Relaxed point defects in Cu2ZnSiTeS3 (P1)

Each is one defect in a periodic cell, named by the atoms that it adds and removes. Nearby atoms may have rearranged, and its site needn't be the most stable one. Unless it was free, the lattice is the bulk crystal's, which may come from another functional.

Cu in place of one Zn atom (Cu25S36Si12Te12Zn11, charge -1), loosely relaxed in r2SCAN+rVV10:
96
Lattice="8.2127 8.2254 -5.453 -5.3111 5.4657 -10.6793 -5.458 5.3216 10.6805" pbc="T T T"
S 1.525 12.262 -14.891
Cu 0.03 10.802 -10.897
Si -2.452 8.301 -10.761
S -1.199 14.912 -9.555
S -1.258 9.528 -9.511
S 4.178 9.529 -9.548
Te -3.972 6.897 -9.365
Te 1.46 12.342 -9.438
Zn 2.939 10.8 -8.013
Zn -2.504 5.353 -7.946
Cu -5.464 8.32 -7.871
Cu -0.096 8.378 -7.924
Cu -2.412 10.697 -7.921
Cu -0.031 13.755 -7.939
S -1.152 6.769 -6.669
S -4.021 9.612 -6.688
S 1.377 9.633 -6.697
S -1.131 12.166 -6.727
S -4.07 4.173 -6.628
S -6.562 6.728 -6.634
Cu -2.673 13.448 -5.553
Cu 2.73 13.499 -5.58
Cu -2.736 8.061 -5.515
Cu 2.696 8.076 -5.546
Si -5.193 10.909 -5.458
Si 0.179 11.006 -5.493
Si -5.254 5.513 -5.391
Si 0.166 5.555 -5.443
S 1.42 6.759 -4.171
S -3.964 12.147 -4.175
S 1.46 12.185 -4.201
S -3.994 6.727 -4.134
Te -1.286 9.58 -4.067
Te 4.136 9.61 -4.097
Te -1.255 15.003 -4.098
Te -1.316 4.149 -4.02
Te -6.704 9.543 -4.018
Zn 5.609 8.062 -2.667
Zn 0.229 13.454 -2.682
Zn 0.172 2.605 -2.597
Cu 2.599 5.604 -2.578
Zn -5.222 8.003 -2.604
Zn 0.194 8.045 -2.637
Cu -2.778 10.996 -2.585
Cu 2.641 11.033 -2.617
Zn -5.182 13.409 -2.643
Cu -2.748 16.428 -2.621
Cu -2.81 5.578 -2.543
Cu -8.2 10.96 -2.547
S 4.028 6.907 -1.368
S 1.544 9.464 -1.371
S -1.346 12.288 -1.362
S -3.84 14.847 -1.372
S -1.416 1.438 -1.293
S -3.911 4 -1.296
S 1.51 4.023 -1.329
S -6.796 6.834 -1.29
S -1.375 6.864 -1.322
S -9.296 9.386 -1.29
S -3.875 9.426 -1.324
S -6.767 12.249 -1.338
Cu -5.443 10.708 -0.162
Cu -0.026 10.728 -0.203
Cu 5.394 10.763 -0.238
Cu 0.002 16.162 -0.24
Si -2.59 2.788 -0.058
Cu -0.027 5.333 -0.146
Si -7.974 8.173 -0.057
Si -2.553 8.208 -0.097
Si 2.817 8.216 -0.105
Si -2.531 13.632 -0.135
S -1.329 3.997 1.196
S -6.725 9.392 1.209
S -1.3 9.413 1.171
Te 1.409 12.265 1.249
Te -4.042 6.807 1.32
Te 1.43 6.772 1.347
Te -4.028 12.254 1.294
Zn -2.546 5.265 2.739
Cu -0.094 8.233 2.728
Zn -2.532 10.693 2.684
Zn 2.896 10.702 2.663
Cu -0.094 13.692 2.719
Cu -5.542 8.232 2.795
S -4.135 4.1 4.049
S -6.639 6.657 4.049
S -1.213 6.69 4.013
S -4.108 9.527 4.011
S 1.306 9.549 3.971
S -1.189 12.114 3.972
Cu 2.667 13.434 5.104
Cu -2.785 7.966 5.173
Si 0.133 10.894 5.201
Si -5.319 5.438 5.279
S -4.071 6.654 6.544
Te -1.356 9.503 6.626
